Relaxed structures from a DFT study of B on N's site in YAl3N4 (Cm)

They can include metastable forms and reference structures, such as a clean host or a free molecule. Learned potentials proposed many of the starting structures, and made any amorphous part.

A periodic cell (Al27BN35Y9, charge -2), relaxed in r2SCAN:
72
Lattice="0 -9.8123 0 9.1326 0 5.0285 -8.6343 -4.9061 5.0669" pbc="T T T"
N 0.05 -8.095 1.379
N 0.101 -4.909 1.387
N 0.049 -1.723 1.374
Al 1.803 -8.121 2.092
Al 1.825 -4.905 2.103
Al 1.801 -1.69 2.093
Al -1.39 -8.159 2.491
Al -1.382 -4.911 2.499
Al -1.388 -1.662 2.491
N -1.234 -9.817 3.446
N 4.729 -4.909 3.438
N 4.853 -8.16 3.473
N -1.306 -6.531 3.52
N -1.306 -3.291 3.52
N 4.854 -1.66 3.476
N -4.639 -6.578 3.836
N -4.636 -3.223 3.837
N -4.649 -9.808 3.937
N 1.212 -8.133 3.987
N 1.233 -4.904 3.978
N 1.206 -1.677 3.988
Al -5.518 -4.902 4.331
Al -5.523 -11.453 4.457
Al 0.379 -9.81 4.459
Al -5.522 -8.164 4.457
Al 6.434 -8.198 4.499
Al 0.334 -6.533 4.52
Al 6.338 -4.904 4.461
Al 0.332 -3.277 4.52
Al 6.434 -1.611 4.501
Y 3.216 -8.206 4.923
Y 3.213 -1.607 4.922
Y -2.731 -9.813 5.039
Y 3.192 -4.906 5.013
Y -2.828 -13.142 5.133
Y -8.61 -11.427 5.058
Y -8.611 -8.205 5.055
Y -2.827 -6.483 5.133
Y -8.338 -4.907 5.19
N 3.348 -9.814 6.33
N 3.365 -6.592 6.291
N 3.365 -3.22 6.293
N -2.566 -11.444 6.39
N -2.565 -8.182 6.389
B -5.805 -4.905 6.439
N -5.823 -11.384 6.544
N 0.097 -9.811 6.507
N -5.822 -8.237 6.544
N 6.033 -8.191 6.498
N 0.132 -6.57 6.531
N -2.389 -4.906 6.497
N 6.016 -4.905 6.473
N 0.132 -3.24 6.532
N 6.033 -1.618 6.499
Al -0.856 -11.448 7.133
Al 5.047 -9.811 7.097
Al -0.855 -8.174 7.132
Al 5.065 -6.576 7.061
Al 5.065 -3.234 7.062
Al -0.724 -4.905 7.231
Al 1.898 -6.576 7.433
Al 1.897 -3.242 7.434
Al -4.029 -11.456 7.531
Al 1.88 -9.815 7.459
Al -4.027 -8.174 7.532
Al -3.961 -4.91 7.533
N 1.99 -4.909 8.307
N 2.01 -11.442 8.456
N 2.011 -8.188 8.456
N -1.39 -11.423 9.006
N -1.39 -8.197 9.005
N -1.24 -4.905 9.111

A periodic cell (Al27BN35Y9, atomic moments summing to 1.1 μB), relaxed in r2SCAN:
72
Lattice="0 -9.8123 0 9.1326 0 5.0285 -8.6343 -4.9061 5.0669" pbc="T T T"
N 0.065 -8.136 1.362
N 0.138 -4.907 1.409
N 0.065 -1.679 1.36
Al 1.849 -4.906 2.137
Al 1.729 -8.042 2.168
Al 1.729 -1.768 2.168
Al -1.372 -8.159 2.515
Al -1.366 -4.907 2.503
Al -1.37 -1.654 2.516
N 4.76 -4.905 3.43
N -1.218 -9.812 3.466
N 4.905 -8.155 3.467
N -1.294 -6.524 3.537
N -1.294 -3.291 3.537
N 4.905 -1.654 3.47
N -4.615 -9.812 3.941
N -4.566 -6.602 3.867
N -4.567 -3.209 3.865
N 1.22 -8.137 4.017
N 1.27 -4.907 4.006
N 1.214 -1.676 4.015
Al -5.383 -4.905 4.276
Al -5.476 -11.45 4.436
Al -5.475 -8.174 4.439
Al 0.378 -9.811 4.501
Al 0.351 -6.524 4.533
Al 6.369 -4.906 4.473
Al 0.351 -3.292 4.533
Al 6.446 -8.129 4.553
Al 6.448 -1.682 4.555
Y 3.251 -8.204 4.93
Y 3.244 -1.616 4.927
Y 3.238 -4.909 5.037
Y -8.568 -11.412 5.073
Y -2.708 -9.809 5.056
Y -8.569 -8.213 5.07
Y -8.457 -4.909 5.106
Y -2.775 -6.396 5.217
Y -2.774 -3.414 5.216
N -4.434 -4.902 6.103
N 3.375 -9.817 6.321
N 3.399 -6.599 6.311
N 3.4 -3.218 6.31
N -2.54 -11.483 6.383
N -2.542 -8.138 6.382
N 0.112 -9.811 6.524
N 6.064 -8.189 6.5
N 0.145 -6.561 6.543
B -5.784 -4.907 6.547
N 6.039 -4.907 6.477
N 0.149 -3.25 6.543
N 6.069 -1.624 6.502
N -5.81 -11.419 6.574
N -5.811 -8.204 6.571
Al -0.829 -11.443 7.149
Al 5.075 -9.814 7.1
Al -0.83 -8.179 7.148
Al 5.104 -6.583 7.081
Al -0.713 -4.905 7.141
Al 5.106 -3.23 7.08
Al -4.002 -11.448 7.524
Al 1.913 -9.813 7.463
Al -4.003 -8.174 7.525
Al 1.937 -6.575 7.453
Al 1.939 -3.238 7.454
Al -3.422 -4.904 7.732
N 2.067 -4.907 8.369
N 2.04 -11.439 8.467
N 2.041 -8.187 8.466
N -1.349 -11.418 9.023
N -1.35 -8.206 9.022
N -1.362 -4.905 9.007

A periodic cell (Al27BN35Y9, charge +2), relaxed in r2SCAN:
72
Lattice="0 -9.8123 0 9.1326 0 5.0285 -8.6343 -4.9061 5.0669" pbc="T T T"
N 0.092 -8.158 1.344
N 0.082 -1.659 1.34
N 0.15 -4.909 1.404
Al 1.85 -4.905 2.139
Al 1.667 -7.937 2.221
Al 1.661 -1.871 2.217
Al -1.363 -8.165 2.511
Al -1.353 -4.908 2.497
Al -1.365 -1.651 2.515
N 4.759 -4.903 3.409
N -1.204 -9.812 3.455
N 4.868 -8.155 3.453
N -1.272 -6.532 3.537
N -1.278 -3.289 3.54
N 4.868 -1.652 3.46
N -4.601 -9.812 3.95
N -4.546 -6.599 3.864
N -4.555 -3.213 3.864
N 1.247 -8.142 4.028
N 1.278 -4.906 4.004
N 1.236 -1.671 4.023
Al -5.348 -4.908 4.122
Al -5.473 -11.443 4.422
Al -5.471 -8.181 4.422
Al 0.378 -9.812 4.51
Al 0.366 -6.517 4.543
Al 6.367 -4.905 4.459
Al 0.362 -3.299 4.543
Al 6.405 -8.08 4.556
Al 6.405 -1.731 4.561
Y 3.264 -8.19 4.979
Y 3.25 -4.909 5.028
Y 3.254 -1.63 4.976
Y -8.572 -11.406 5.057
Y -2.69 -9.807 5.054
Y -8.571 -8.224 5.056
Y -8.627 -4.908 5.064
Y -2.75 -6.392 5.198
Y -2.759 -3.41 5.2
N -4.542 -4.911 6.063
N 3.385 -9.818 6.338
N 3.403 -6.569 6.345
N 3.4 -3.25 6.344
N -2.541 -11.497 6.369
N -2.544 -8.118 6.37
N 0.11 -9.81 6.517
N 6.074 -8.185 6.489
N 0.143 -6.547 6.543
N 6.056 -4.906 6.471
N 0.149 -3.263 6.546
N 6.077 -1.629 6.495
N -5.817 -11.448 6.569
N -5.82 -8.173 6.569
B -5.707 -4.919 6.646
Al -0.83 -11.44 7.142
Al 5.085 -9.814 7.107
Al -0.833 -8.18 7.143
Al 5.129 -6.577 7.071
Al -0.688 -4.903 7.115
Al 5.126 -3.237 7.071
Al -4.001 -11.446 7.517
Al 1.911 -9.812 7.465
Al -4.004 -8.17 7.517
Al 1.933 -6.577 7.469
Al 1.933 -3.237 7.473
Al -3.255 -4.905 7.841
N 2.039 -11.438 8.467
N 2.042 -8.186 8.466
N 2.039 -4.908 8.457
N -1.475 -4.905 8.942
N -1.356 -11.418 9.011
N -1.356 -8.203 9.012

A periodic cell (Al27BN35Y9, charge +4), relaxed in r2SCAN:
72
Lattice="0 -9.8123 0 9.1326 0 5.0285 -8.6343 -4.9061 5.0669" pbc="T T T"
N -0.195 -1.611 1.266
N 0.179 -8.179 1.43
N 0.101 -4.918 1.361
Al 1.793 -4.832 2.09
Al 1.379 -1.645 2.186
Al 1.699 -7.794 2.307
Al -1.335 -8.187 2.528
Al -1.327 -4.844 2.514
Al -1.483 -11.415 2.556
N -1.276 -9.775 3.517
N -1.343 -6.515 3.466
N 4.786 -4.914 3.545
N -1.306 -3.242 3.514
N 4.755 -8.143 3.566
Al -5.556 -5.04 3.571
N 4.953 -1.616 3.581
N -4.707 -3.378 3.814
N -4.684 -9.863 3.894
N 1.134 -11.417 3.985
N 1.247 -4.854 3.957
N 1.286 -8.09 4.086
Al -5.696 -8.362 4.294
Al -5.552 -11.517 4.371
Al 0.329 -9.769 4.532
Al 6.408 -8.084 4.543
Al 0.309 -6.467 4.503
Al 6.42 -4.969 4.538
Al 0.302 -3.236 4.52
N -5.075 -6.558 4.625
Al 6.473 -1.612 4.713
Y 3.19 -1.564 4.835
Y -8.575 -14.651 5.055
Y -2.85 -13.112 5.091
Y -8.56 -11.457 5.077
Y -2.8 -9.794 5.111
Y -2.843 -6.52 5.142
Y 3.183 -4.901 5.069
Y 3.249 -8.011 5.203
B -5.745 -6.758 5.899
N -6.2 -8.121 6.241
N 3.345 -9.786 6.283
N 3.341 -3.19 6.259
N -2.602 -11.46 6.424
N -2.413 -8.145 6.387
N -2.387 -4.907 6.406
N 0.098 -13.014 6.471
N 0.094 -9.839 6.485
N 6.089 -8.192 6.485
N 0.172 -6.526 6.453
N 6.123 -4.825 6.473
N -5.815 -11.393 6.568
N 5.991 -11.411 6.573
N 3.6 -6.321 6.837
Al 5.416 -6.502 6.852
Al 5.056 -3.196 7.034
Al -0.88 -11.441 7.117
Al 5.028 -9.833 7.094
Al -0.697 -8.18 7.069
Al -0.665 -4.861 7.094
Al 1.808 -12.978 7.354
Al 1.823 -9.868 7.375
Al 1.777 -6.555 7.462
Al -4.028 -11.429 7.572
Al -3.229 -8.166 7.981
Al -3.223 -4.879 7.988
N 1.875 -8.217 8.306
N 1.779 -4.852 8.258
N 1.982 -11.438 8.422
N -1.45 -14.658 9.007
N -1.345 -11.439 9.033
N -1.47 -8.193 8.979
Y 0.505 -8.213 10.083

A periodic cell (Al27BN35Y9, charge -1, atomic moments summing to 0.5 μB), relaxed in r2SCAN:
72
Lattice="0 -9.8123 0 9.1326 0 5.0285 -8.6343 -4.9061 5.0669" pbc="T T T"
N 0.045 -8.116 1.365
N 0.104 -4.901 1.376
N 0.055 -1.688 1.365
Al 1.729 -8.12 2.146
Al 1.813 -4.904 2.11
Al 1.736 -1.697 2.148
Al -1.402 -8.166 2.487
Al -1.384 -4.909 2.487
Al -1.397 -1.646 2.486
N 4.711 -4.909 3.425
N -1.243 -9.814 3.451
N 4.834 -8.164 3.469
N -1.303 -6.534 3.502
N -1.298 -3.28 3.498
N 4.832 -1.654 3.471
N -4.651 -6.582 3.833
N -4.646 -3.232 3.842
N -4.664 -9.813 3.947
N 1.206 -11.475 3.998
N 1.198 -8.141 3.999
N 1.227 -4.903 3.975
Al -5.522 -4.911 4.27
Al -5.535 -11.46 4.447
Al -5.534 -8.167 4.439
Al 0.356 -9.809 4.486
Al 6.414 -8.191 4.499
Al 0.324 -6.529 4.521
Al 6.323 -4.903 4.454
Al 0.327 -3.277 4.52
Al 6.414 -1.616 4.498
Y 3.21 -8.21 4.938
Y 3.215 -1.611 4.945
Y -2.742 -9.813 5.044
Y 3.188 -4.908 5.015
Y -2.816 -13.138 5.114
Y -2.827 -6.488 5.114
Y -8.407 -4.902 5.134
N 3.338 -9.815 6.345
N 3.357 -6.593 6.295
N 3.362 -3.229 6.302
N -2.577 -11.452 6.386
N -2.577 -8.175 6.385
B -5.745 -4.895 6.414
N -5.839 -11.432 6.549
N 0.084 -9.812 6.511
N 6.024 -8.194 6.495
N 0.124 -6.573 6.522
N -2.383 -4.907 6.469
N 6.011 -4.907 6.468
N 0.125 -3.237 6.522
N 6.026 -1.62 6.497
N -5.837 -8.185 6.551
Al -0.869 -11.449 7.131
Al 5.039 -9.812 7.103
Al -0.868 -8.173 7.129
Al 5.061 -6.577 7.054
Al 5.064 -3.24 7.06
Al -0.725 -4.906 7.208
Al 1.882 -6.584 7.423
Al 1.882 -3.239 7.425
Al -4.031 -11.463 7.532
Al 1.864 -9.818 7.465
Al -4.029 -8.168 7.532
Al -3.894 -4.91 7.554
N 1.971 -4.912 8.298
N 1.993 -11.449 8.46
N 1.993 -8.189 8.459
N -1.406 -11.426 9.004
N -1.407 -8.193 9.002
N -1.278 -4.905 9.089
Y 0.506 -11.424 10.085
Y 0.506 -8.193 10.081

A periodic cell (Al27BN35Y9, charge +1, atomic moments summing to 0.6 μB), relaxed in r2SCAN:
72
Lattice="0 -9.8123 0 9.1326 0 5.0285 -8.6343 -4.9061 5.0669" pbc="T T T"
N 0.074 -1.674 1.344
N 0.09 -8.162 1.352
N 0.141 -4.913 1.406
B 2.91 -0.004 1.609
Al 1.853 -4.908 2.128
Al 1.73 -8.013 2.186
Al 1.721 -1.803 2.166
Al -1.357 -8.162 2.516
Al -1.36 -4.91 2.499
Al -1.362 -1.659 2.515
N 4.762 -4.902 3.417
N -1.207 -9.816 3.455
N 4.875 -8.139 3.463
N -1.286 -6.528 3.538
N -1.287 -3.294 3.538
N 4.872 -1.656 3.459
N -4.6 -9.812 3.94
N -4.554 -6.604 3.866
N -4.559 -3.209 3.861
N 1.228 -8.134 4.021
N 1.279 -4.907 4.001
N 1.225 -1.675 4.005
Al -5.339 -4.908 4.197
Al -5.471 -11.44 4.437
Al -5.472 -8.185 4.44
Al 0.383 -9.812 4.498
Al 0.36 -6.519 4.531
Al 6.37 -4.905 4.462
Al 0.361 -3.296 4.527
Al 6.41 -8.087 4.553
Al 6.408 -1.718 4.552
Y 3.245 -8.193 4.962
Y 3.246 -4.911 5.029
Y 3.239 -1.629 4.958
Y -8.563 -11.42 5.073
Y -2.693 -9.808 5.051
Y -8.571 -8.223 5.065
Y -8.609 -4.915 5.079
Y -2.767 -6.395 5.208
Y -2.771 -3.406 5.208
N -4.488 -4.887 6.091
N 3.384 -9.818 6.326
N 3.395 -6.576 6.338
N 3.393 -3.245 6.333
N -2.538 -11.489 6.376
N -2.542 -8.126 6.374
N 0.113 -9.81 6.521
N 6.073 -8.184 6.491
N 0.144 -6.544 6.55
N 6.047 -4.907 6.472
N 6.072 -1.629 6.493
N -5.814 -11.419 6.555
N -5.815 -8.208 6.552
N 0.152 -3.264 6.551
Al -0.826 -11.441 7.146
Al 5.084 -9.815 7.101
Al -0.831 -8.177 7.144
Al 5.117 -6.579 7.075
Al -0.703 -4.902 7.121
Al 5.115 -3.236 7.072
Al -4.012 -11.44 7.509
Al 1.916 -9.812 7.463
Al -4.014 -8.176 7.51
Al 1.94 -6.572 7.481
Al 1.942 -3.24 7.482
Al -3.331 -4.895 7.793
N 2.044 -11.435 8.469
N 2.045 -8.189 8.467
N 2.058 -4.906 8.469
N -1.467 -4.902 8.948
N -1.346 -11.416 9.017
N -1.354 -8.202 9.014

A periodic cell (Al27BN35Y9, charge +3, atomic moments summing to 0.5 μB), relaxed in r2SCAN:
72
Lattice="0 -9.8123 0 9.1326 0 5.0285 -8.6343 -4.9061 5.0669" pbc="T T T"
Y -0.039 -9.817 0.03
N 0.107 -8.162 1.346
N 0.095 -1.661 1.343
N 0.154 -4.912 1.399
Al 1.853 -4.906 2.13
Al 1.679 -7.929 2.217
Al 1.673 -1.874 2.212
Al -1.355 -8.165 2.508
Al -1.351 -4.908 2.483
Al -1.358 -1.653 2.511
N -1.199 -9.813 3.444
N 4.761 -4.904 3.4
N 4.853 -8.138 3.46
N -1.273 -6.532 3.526
N -1.279 -3.29 3.531
N 4.853 -1.672 3.467
N -4.593 -9.811 3.945
N -4.546 -6.586 3.87
N -4.553 -3.223 3.869
N 1.254 -8.142 4.018
N 1.282 -4.907 3.995
N 1.241 -1.673 4.015
Al -5.369 -4.906 4.076
Al -5.47 -11.437 4.423
Al -5.468 -8.185 4.424
Al 6.369 -4.905 4.449
Al 0.385 -9.814 4.498
Al 6.397 -8.048 4.54
Al 0.371 -6.516 4.52
Al 0.367 -3.3 4.521
Al 6.396 -1.764 4.546
Y -2.682 -9.808 5.05
Y 3.253 -8.177 5
Y 3.254 -4.908 5.025
Y 3.242 -1.639 4.995
Y -8.569 -11.411 5.055
Y -8.567 -8.223 5.055
Y -2.741 -6.407 5.179
Y -2.753 -3.397 5.183
N -4.436 -4.907 6.138
N 3.391 -9.817 6.338
N -2.543 -11.505 6.363
N -2.546 -8.11 6.363
N 3.406 -6.554 6.362
N 3.404 -3.261 6.359
N 0.11 -9.809 6.505
N 6.086 -8.186 6.471
N 0.139 -6.553 6.524
N 6.06 -4.906 6.463
N 0.145 -3.258 6.527
N 6.088 -1.627 6.478
N -5.81 -11.45 6.556
N -5.814 -8.174 6.556
B -5.626 -4.941 6.672
Al -0.831 -11.43 7.133
Al 5.092 -9.814 7.102
Al -0.835 -8.19 7.135
Al 5.14 -6.573 7.066
Al 5.138 -3.239 7.066
Al -0.496 -4.905 7.187
Al -4.011 -11.437 7.503
Al 1.912 -9.811 7.461
Al -4.014 -8.181 7.504
Al 1.941 -6.595 7.475
Al 1.942 -3.215 7.476
Al -3.347 -4.906 7.923
N 2.044 -11.431 8.465
N 2.047 -8.191 8.463
N 1.976 -4.906 8.458
N -1.507 -4.906 8.846
N -1.349 -11.414 8.997
N -1.349 -8.208 8.998

A periodic cell (Al27BN35Y9, charge +6), relaxed in r2SCAN:
72
Lattice="0 -9.8123 0 9.1326 0 5.0285 -8.6343 -4.9061 5.0669" pbc="T T T"
Y 0.013 -6.515 0.019
Y 0.002 -3.29 0.02
Y -0.117 -9.808 0.075
N 0.186 -8.188 1.383
N 0.181 -4.902 1.386
N 0.19 -1.615 1.381
Al 1.872 -4.906 2.102
Al 1.685 -7.802 2.29
Al 1.69 -2.004 2.285
Al -1.317 -11.425 2.518
Al -1.319 -8.193 2.519
Al -1.315 -4.902 2.474
Al 5.078 -9.811 2.856
N -1.159 -9.809 3.481
N 4.727 -8.122 3.542
N -1.271 -6.542 3.457
N 4.695 -4.908 3.474
N -1.268 -3.262 3.456
N 4.727 -1.692 3.537
N -4.67 -9.819 3.976
N -4.6 -6.186 4.016
N 1.26 -4.906 3.98
N -4.598 -3.586 4.029
N 1.316 -8.123 4.068
N 1.32 -1.686 4.064
Al -5.53 -11.494 4.536
Al 0.427 -9.812 4.537
Al -5.545 -8.171 4.542
Al 6.33 -8.068 4.511
Al 0.354 -6.524 4.479
Al 6.326 -4.906 4.472
Al 0.363 -3.287 4.471
Al 6.33 -1.742 4.509
B -4.454 -4.888 4.836
Y -2.729 -9.824 5.029
Y 3.194 -4.91 5.017
Y 3.274 -8.104 5.166
Y 3.275 -1.721 5.164
Y -2.494 -13.125 5.296
Y -2.538 -6.512 5.272
N -3.86 -4.902 6.134
N -0.041 -13.037 6.435
N -2.611 -11.417 6.432
N 3.37 -9.818 6.378
N -2.613 -8.217 6.424
N -0.042 -6.592 6.438
N 6.064 -8.186 6.518
N 6.086 -4.904 6.483
N 6.067 -1.625 6.517
N -5.812 -11.442 6.56
N 0.122 -9.812 6.551
N -5.811 -8.183 6.557
N 3.382 -6.383 6.637
N 3.384 -3.44 6.637
Al 5.07 -9.814 7.145
Al 5.273 -6.533 7.142
Al 5.277 -3.274 7.149
Al -0.911 -11.352 7.176
Al -0.914 -8.268 7.169
Al -0.279 -4.911 7.339
Al 1.685 -12.92 7.422
Al 1.685 -6.709 7.424
Al 1.9 -9.817 7.524
Al -4.065 -11.439 7.553
Al -4.06 -8.192 7.553
Al 3.406 -4.907 7.984
N 1.504 -4.908 8.193
N 2.013 -11.457 8.498
N 2.008 -8.177 8.499
N -1.602 -4.906 8.771
N -1.399 -11.423 9.026
N -1.404 -8.2 9.02

A periodic cell (Al27BN35Y9, charge +5, atomic moments summing to 0.6 μB), relaxed in r2SCAN:
72
Lattice="0 -9.8123 0 9.1326 0 5.0285 -8.6343 -4.9061 5.0669" pbc="T T T"
Y 0.014 -6.523 0.019
Y 0.014 -3.293 0.017
N 0.186 -8.196 1.374
N 0.176 -4.907 1.39
N 0.182 -1.618 1.372
Al 1.869 -4.905 2.105
Al 1.696 -7.815 2.272
Al 1.693 -1.995 2.27
Al -1.318 -11.434 2.525
Al -1.316 -8.193 2.523
Al -1.31 -4.907 2.497
Al 5.075 -9.812 2.836
N -1.153 -9.813 3.479
N -1.28 -6.549 3.482
N 4.711 -4.905 3.462
N -1.281 -3.267 3.485
N 4.751 -8.121 3.552
N 4.75 -1.691 3.553
N -4.655 -9.812 3.985
N -4.619 -6.212 4.002
N 1.258 -4.905 3.983
N -4.624 -3.597 4.006
N 1.329 -1.678 4.047
N 1.332 -8.13 4.051
Al -5.518 -11.489 4.53
Al 0.433 -9.811 4.531
Al -5.518 -8.139 4.529
Al 6.349 -8.079 4.529
Al 0.356 -6.535 4.491
Al 6.336 -4.905 4.475
Al 0.355 -3.276 4.492
Al 6.349 -1.733 4.529
B -4.559 -4.905 4.846
Y -2.707 -9.812 5.038
Y 3.2 -4.909 5.013
Y 9.053 -9.811 5.053
Y 3.28 -8.098 5.165
Y 3.275 -1.721 5.162
Y -2.556 -6.429 5.315
Y -2.562 -3.377 5.314
N -4.131 -4.908 6.181
N 0.02 -12.988 6.442
N -2.596 -11.439 6.422
N 3.375 -9.818 6.383
N -2.598 -8.182 6.42
N 0.016 -6.634 6.443
N 0.124 -9.811 6.545
N 6.064 -8.185 6.53
N 6.098 -4.906 6.49
N 6.068 -1.627 6.535
N -5.805 -11.438 6.56
N -5.806 -8.184 6.558
N 3.392 -6.386 6.618
N 3.393 -3.431 6.618
Al 5.277 -6.537 7.15
Al -0.893 -11.368 7.163
Al 5.075 -9.814 7.157
Al -0.895 -8.256 7.162
Al -0.394 -4.905 7.249
Al 5.276 -3.275 7.15
Al 1.688 -12.922 7.417
Al 1.686 -6.705 7.415
Al 1.901 -9.815 7.524
Al -4.044 -11.445 7.551
Al -4.044 -8.178 7.551
Al 3.407 -4.909 7.952
N 1.516 -4.908 8.152
N 2.024 -11.454 8.504
N 2.024 -8.174 8.5
N -1.579 -4.906 8.851
N -1.393 -11.422 9.024
N -1.393 -8.201 9.024

A periodic cell (Al27BN35Y9, charge -2), relaxed in r2SCAN:
72
Lattice="0 -9.8123 0 9.1326 0 5.0285 -8.6343 -4.9061 5.0669" pbc="T T T"
N 0.138 -8.191 1.395
N 0.146 -4.941 1.405
N 0.14 -1.659 1.399
N 2.845 -6.552 1.574
N 2.844 -3.361 1.584
Al 1.778 -8.125 2.247
Al 1.852 -4.937 2.172
Al 1.86 -1.666 2.154
Al -1.331 -8.17 2.515
Al -1.37 -4.92 2.502
Al -1.331 -1.649 2.506
N 2.743 -9.687 2.608
N 4.979 -8.159 3.42
N 4.817 -4.915 3.445
N -1.218 -9.823 3.471
N -1.327 -6.521 3.54
N -1.302 -3.305 3.526
N 4.937 -1.668 3.455
N -4.539 -6.57 3.782
N -4.509 -3.189 3.792
N -4.626 -9.792 3.914
N 1.254 -4.919 4.033
N 1.187 -1.714 4.037
N 1.12 -8.091 4.092
Al -5.441 -4.864 4.181
Al -5.454 -11.471 4.399
Al -5.465 -8.111 4.423
Al 0.38 -9.817 4.504
Al 6.507 -8.192 4.492
Al 6.423 -4.907 4.47
Al 0.336 -3.3 4.533
Al 6.498 -1.625 4.496
Al 0.301 -6.508 4.574
Y 3.227 -8.235 4.8
Y 3.231 -1.583 4.866
Y -2.723 -9.795 5.029
Y 3.255 -4.905 5.018
Y -8.516 -11.473 5.087
Y -8.521 -8.198 5.107
Y -8.268 -4.93 5.084
Y -2.834 -6.394 5.235
Y -2.786 -3.391 5.217
N 3.42 -6.637 6.231
B -5.541 -5.055 6.181
N 3.389 -9.791 6.286
N 3.426 -3.187 6.26
N -2.519 -11.452 6.362
N -2.527 -8.147 6.377
N 6.063 -4.902 6.436
N 0.128 -9.81 6.537
N 6.115 -8.197 6.464
N 0.135 -3.234 6.53
N 6.11 -1.603 6.464
N 0.131 -6.562 6.553
Al 5.128 -6.598 7.015
Al 5.142 -3.205 7.018
Al -0.808 -11.434 7.139
Al 5.095 -9.798 7.057
Al -0.812 -8.174 7.146
Al -0.744 -4.904 7.154
Al 1.939 -9.793 7.449
Al 1.944 -6.578 7.377
Al 1.932 -3.22 7.377
Al -3.959 -11.443 7.534
Al -3.981 -8.19 7.534
Al -3.939 -4.92 7.622
N 2.069 -4.894 8.202
N 2.061 -11.436 8.442
N 2.05 -8.161 8.454
N -1.295 -11.426 9.017
N -1.3 -8.197 9.025
N -1.203 -4.909 9.042

A periodic cell (Al27BN35Y9, charge -2, atomic moments summing to 1 μB), relaxed in r2SCAN:
72
Lattice="0 -9.8123 0 9.1326 0 5.0285 -8.6343 -4.9061 5.0669" pbc="T T T"
N 0.158 -8.204 1.365
N 0.157 -4.909 1.404
N 0.153 -1.609 1.368
N 2.833 -6.553 1.563
N 2.835 -3.267 1.566
Al 1.859 -4.908 2.167
Al 1.778 -1.661 2.248
Al 1.77 -8.141 2.259
N 2.73 -9.798 2.496
Al -1.326 -8.185 2.486
Al -1.364 -4.908 2.509
Al -1.328 -1.628 2.488
N 4.795 -4.906 3.434
N -1.207 -9.812 3.465
N 4.932 -8.141 3.46
N -1.312 -6.558 3.476
N -1.31 -3.258 3.475
N 4.928 -1.671 3.466
N -4.516 -6.595 3.794
N -4.519 -3.217 3.798
N -4.618 -9.811 3.929
N 1.263 -4.907 4.021
N 1.16 -11.527 4.077
N 1.154 -8.095 4.085
Al -5.428 -4.908 4.131
Al -5.445 -11.49 4.407
Al -5.446 -8.13 4.408
Al 0.371 -9.812 4.528
Al 6.486 -8.184 4.499
Al 6.407 -4.906 4.471
Al 6.486 -1.63 4.502
Al 0.285 -6.488 4.562
Al 0.289 -3.322 4.556
Y 3.233 -8.23 4.866
Y 3.232 -1.583 4.872
Y -2.707 -9.809 5.04
Y -8.326 -4.909 5.018
Y 3.25 -4.906 5.029
Y -8.525 -11.448 5.1
Y -8.523 -8.179 5.104
Y -2.766 -6.371 5.239
Y -2.762 -3.438 5.234
B -5.402 -4.933 6.146
N 3.387 -9.811 6.313
N 3.427 -6.632 6.26
N 3.425 -3.182 6.263
N -2.518 -11.465 6.375
N -2.517 -8.157 6.382
N 6.055 -4.907 6.438
N 0.13 -9.812 6.548
N 6.109 -8.211 6.46
N 6.107 -1.602 6.464
N 0.131 -13.038 6.553
N 0.13 -6.585 6.556
Al 5.145 -6.604 7.026
Al 5.145 -3.209 7.027
Al 5.097 -9.811 7.068
Al -0.806 -4.906 7.099
Al -0.818 -11.442 7.151
Al -0.817 -8.18 7.154
Al 1.926 -6.588 7.375
Al 1.924 -3.222 7.376
Al -3.968 -11.449 7.53
Al 1.931 -9.81 7.466
Al -3.971 -8.173 7.53
Al -3.819 -4.907 7.63
N 2.076 -4.904 8.188
N 2.058 -11.45 8.462
N 2.057 -8.171 8.461
N -1.309 -11.425 9.03
N -1.307 -8.199 9.035
N -1.239 -4.907 9.038

A periodic cell (Al27BN35Y9), relaxed in r2SCAN:
72
Lattice="0 -9.8123 0 9.1326 0 5.0285 -8.6343 -4.9061 5.0669" pbc="T T T"
N 0.15 -8.186 1.364
N 0.165 -4.906 1.402
N 0.148 -1.625 1.364
Al 1.868 -4.905 2.149
N 2.733 -9.813 2.346
Al 1.741 -8.096 2.268
Al 1.74 -1.714 2.266
Al -1.328 -8.177 2.496
Al -1.351 -4.907 2.491
Al -1.329 -1.634 2.5
N 4.92 -8.145 3.444
N 4.777 -4.904 3.426
N 4.921 -1.663 3.447
N -1.189 -9.811 3.468
N -1.285 -6.53 3.516
N -1.285 -3.285 3.516
N -4.527 -6.59 3.846
N -4.533 -3.223 3.843
N -4.613 -9.812 3.934
N 1.281 -4.908 4.014
N 1.205 -11.508 4.077
N 1.208 -8.118 4.08
Al -5.441 -4.908 4.064
Al -5.461 -11.469 4.412
Al -5.46 -8.155 4.41
Al 0.384 -9.813 4.539
Al 6.473 -8.165 4.501
Al 0.345 -6.513 4.546
Al 6.396 -4.906 4.462
Al 0.345 -3.302 4.546
Al 6.476 -1.646 4.502
Y 3.264 -8.214 4.919
Y 3.26 -1.6 4.916
Y -2.701 -9.813 5.034
Y -8.403 -4.906 5.031
Y 3.258 -4.91 5.044
Y -8.548 -11.434 5.086
Y -8.545 -8.191 5.086
Y -2.737 -6.367 5.222
Y -2.745 -3.431 5.217
B -5.341 -4.908 6.12
N 3.392 -9.815 6.325
N 3.43 -6.613 6.303
N 3.427 -3.203 6.301
N -2.533 -11.482 6.362
N -2.535 -8.138 6.361
N 0.119 -9.811 6.541
N 6.107 -8.199 6.473
N 0.121 -6.574 6.527
N 6.062 -4.906 6.458
N 0.124 -3.24 6.526
N 6.107 -1.613 6.476
N -5.801 -11.481 6.601
N -5.801 -8.142 6.6
Al -0.825 -11.441 7.142
Al 5.101 -9.813 7.081
Al -0.827 -8.182 7.144
Al 5.149 -6.597 7.053
Al -0.751 -4.906 7.133
Al 5.148 -3.216 7.051
Al 1.908 -6.593 7.385
Al 1.908 -3.219 7.387
Al -3.982 -11.442 7.52
Al 1.924 -9.813 7.466
Al -3.982 -8.179 7.52
Al -3.795 -4.905 7.668
N 2.022 -4.907 8.218
N 2.045 -11.453 8.461
N 2.046 -8.173 8.458
N -1.326 -11.424 9.015
N -1.325 -8.199 9.018
N -1.28 -4.905 9.016
